Relaxed surfaces of Ca2Ti3O8 (C2/m)

Miller indices refer to the conventional cell with roughly a = 11.2 Å, b = 6.1 Å, c = 5.1 Å, beta = 110.5°. A slab's termination, or an adsorbate's site, needn't be the most stable one. Unless it was free, the lattice is the bulk crystal's, which may come from another functional.

A (31-1) slab (8 Ca, 32 O and 12 Ti atoms), relaxed in r2SCAN+rVV10:
52
Lattice="6.7611 0 0 0.4045 7.8677 0 0 0 26.1101" pbc="T T F"
O 4.655 4.75 7.539
O 0.777 5.407 7.496
O 4.544 7.504 7.874
Ti 5.984 6.075 8.058
Ca 2.38 6.854 8.461
O 6.949 7.724 8.627
Ca 1.277 3.553 8.712
Ti 5.073 0.942 8.818
O 3.378 2.263 8.917
O 5.976 2.624 8.984
Ti 4.496 3.932 9.105
O 2.903 4.954 9.657
O 5.811 5.262 9.714
O 1.968 0.171 10.482
O 4.769 0.711 10.589
Ti 3.013 1.707 10.86
O 1.64 2.973 10.966
O 4.208 3.32 11.261
Ca 6.29 2.322 11.552
Ti 2.786 4.578 11.566
Ca 5.873 6.642 11.58
O 1.181 5.654 11.893
O 3.728 6.11 12.159
Ti 2.238 7.421 12.26
O 0.166 0.402 12.628
O 2.967 1.001 12.64
O 6.506 3.521 13.47
O 2.546 4.119 13.482
Ti 0.878 4.968 13.85
O 6.149 6.279 13.951
O 1.935 6.735 14.217
Ca 4.004 5.747 14.53
Ti 7.092 7.811 14.544
Ca 3.183 2.199 14.558
O 5.265 1.201 14.849
O 1.072 1.548 15.145
Ti 6.46 2.815 15.25
O 4.704 3.811 15.521
O 0.743 4.35 15.628
O 4.067 7.127 16.396
O 6.975 7.435 16.454
Ti 4.976 0.589 17.005
O 3.497 1.897 17.126
O 6.095 2.258 17.193
Ti 4.4 3.579 17.292
Ca 1.435 0.968 17.398
O 2.929 4.665 17.484
Ca 0.736 5.535 17.649
Ti 3.894 6.314 18.052
O 5.334 4.885 18.236
O 2.339 6.982 18.614
O 5.222 7.639 18.571

A (110) slab (4 Ca, 16 O and 6 Ti atoms), relaxed in r2SCAN+rVV10:
26
Lattice="5.0393 0 0 -1.9437 6.0108 0 0 0 24.3918" pbc="T T F"
O 1.277 3.519 7.614
O 4.049 0.255 7.861
Ca 3.201 2.43 8.116
Ti 0.782 4.984 8.363
O -1.001 4.438 8.858
O 1.681 0.958 9.083
Ti 0.089 0.082 9.443
O 1.478 5.054 10.108
O 4.096 1.615 10.161
Ti 2.514 0.837 10.96
Ca -0.096 3.53 11.063
O -0.986 5.746 11.223
O 1.864 2.455 11.664
O 3.175 0.595 12.728
O -0.958 3.316 13.169
Ca 3.192 5.531 13.329
Ti 2.525 2.213 13.432
O 0.943 1.436 14.231
O 1.618 4.007 14.284
Ti -0.089 2.968 14.949
O 3.359 2.092 15.308
O -0.943 4.623 15.534
Ti 2.313 4.077 16.029
Ca 1.839 0.621 16.276
O 0.991 2.795 16.531
O 1.818 5.542 16.778

A (31-1) slab (12 Ca, 48 O and 18 Ti atoms), relaxed in r2SCAN+rVV10 with the first 26 atoms held:
78
Lattice="6.7611 0 0 0.4045 7.8677 0 0 0 32.0677" pbc="T T F"
O 6.426 3.55 13.472
O 2.513 4.106 13.468
Ti 0.836 4.991 13.848
O 6.169 6.29 13.955
O 1.96 6.726 14.228
Ti 0 0 14.544
Ca 4.041 5.658 14.501
Ca 3.125 2.209 14.587
O 5.206 1.141 14.861
O 0.997 1.578 15.133
Ti 6.329 2.877 15.241
O 4.652 3.761 15.621
O 0.739 4.318 15.616
O 6.967 7.453 16.446
O 4.119 6.896 16.451
Ti 4.886 0.47 16.827
O 3.457 1.769 16.934
O 6.009 2.205 17.206
Ca 1.329 1.137 17.48
Ti 4.454 3.346 17.523
Ca 0.818 5.556 17.566
O 2.899 4.488 17.84
O 5.45 4.924 18.112
Ti 4.022 6.223 18.22
O 2.345 7.108 18.6
O 5.193 7.664 18.595
O 4.642 4.756 7.543
O 0.766 5.404 7.497
O 4.541 7.507 7.873
Ti 5.975 6.075 8.063
Ca 2.377 6.845 8.457
O 6.946 7.723 8.632
Ca 1.269 3.545 8.704
Ti 5.071 0.944 8.818
O 3.37 2.259 8.919
O 5.966 2.627 8.982
Ti 4.482 3.938 9.11
O 2.884 4.945 9.655
O 5.796 5.265 9.72
O 1.976 0.159 10.48
O 4.769 0.715 10.592
Ti 3.01 1.706 10.856
O 1.626 2.963 10.962
O 4.194 3.317 11.258
Ca 6.278 2.325 11.551
Ti 2.76 4.562 11.574
Ca 5.872 6.654 11.588
O 1.167 5.653 11.897
O 3.726 6.095 12.153
Ti 2.261 7.413 12.254
O 0.181 0.409 12.63
O 2.966 0.999 12.64
O 1.488 2.347 19.428
O 4.273 2.937 19.437
Ti 2.598 3.801 19.813
O 1.133 5.119 19.915
O 3.691 5.561 20.171
Ca 4.937 1.022 20.516
Ca 5.748 4.56 20.48
Ti 2.098 6.652 20.494
O 0.259 0.029 20.81
O 2.828 0.383 21.106
Ti 1.443 1.641 21.212
O 6.446 2.631 21.476
O 2.478 3.187 21.588
O 5.823 5.949 22.348
O 1.974 6.269 22.413
Ti 0.376 7.276 22.958
O 5.249 0.719 23.085
O 1.084 1.088 23.149
Ti 6.144 2.403 23.249
O 4.674 3.491 23.436
Ca 3.589 7.669 23.363
Ca 2.482 4.369 23.61
Ti 5.644 5.139 24.004
O 0.318 3.707 24.194
O 6.978 6.458 24.524
O 4.093 5.81 24.571
